Crystal record: Mn6GaSn (P4/mmm)

This crystal was modelled from Mn6GaSi (P4/mmm; itself a constructed crystal) by replacing Si by Sn.

How was it computed?
Structure relaxed by PBEsol in the program VASP. Relaxed separately: the hybrid HSE06 (our DFT code), the machine-learned potential MACE-MPA-0 and r2SCAN (our DFT code).

Computing times, on virtual CPUs of a shared AMD EPYC server
Method | k-points | One run
PBEsol (VASP) | 9×9×7 | not given
r2SCAN (our DFT code) | 9×9×7 | 70 s on 8 CPUs
HSE06 (our DFT code) | 7×7×6 | 43 s on 16 CPUs
MACE-MPA-0 | n/a | under 1 s on 1 CPU
PBEsol+DMFT (w2dynamics) | 12×12×6 | not given
One run is the wall time to compute the 8-atom cell from scratch, at fixed geometry with those k-points, plus any analysis of its bands, orbitals and charges, which differs between methods. DMFT's k-points and times are for primitive cells, which can have fewer atoms, and one run covers its bands and all the iterations of its loop.

The cell's proportions changed by 33% as it relaxed. The formation energy's elemental references include antiferromagnetic fcc Mn. HSE06 tends to make a metal's bands too wide and its moments too large, so a GGA is often nearer to measurement. The density of states is a broadened average over interpolated bands, and can be 20% or more from the value at the Fermi level itself. Bulk Mn6GaSn was computed with parallel spins. At its relaxed geometry under PBEsol, one antiparallel start ends about 20 meV per magnetic atom lower, so the moment, gap and stability given are not the ground state's.

Where are the atoms?
The crystal is tetragonal (P4/mmm). Its primitive cell in POSCAR format:
Mn6GaSn
1.0
3.7977 0 0
0 3.7977 0
0 0 7.0563
Sn Mn Ga
1 6 1
Direct
0.5 0.5 0.5
0 0 0
0 0 0.5
0 0.5 0.2332
0 0.5 0.7668
0.5 0 0.2332
0.5 0 0.7668
0.5 0.5 0

What is known of its stability?
At 0 K, PBEsol in our DFT code finds no imaginary vibration at the zone centre. In PBEsol it is unstable against its elements.

What does the calculation predict?
Property | Method and value
Formation energy (eV/atom) | MACE-MPA-0 gives 0.018
Spin moment per atom (μB) | HSE06 gives 3.28, r2SCAN gives 2.74
Volume per atom (Å³) | MACE-MPA-0 gives 13.69
Bulk modulus (GPa) | MACE-MPA-0 gives 97
Density of states at E_F (states/eV per atom) | HSE06 gives 0.48, r2SCAN gives 1.05

rVV10 in our DFT code has no result, as its electronic state failed the program's own checks. Dynamical mean-field theory (PBEsol+DMFT in w2dynamics; U = 6 eV and J = 0.76 eV on Mn d) describes the paramagnet at 600 K. Such results depend on U and J. The paramagnet is a bad metal, in which d electrons of Mn scatter too strongly to form quasiparticles, so it has no mass enhancement. It has unscreened d moments of up to 2.7 μB.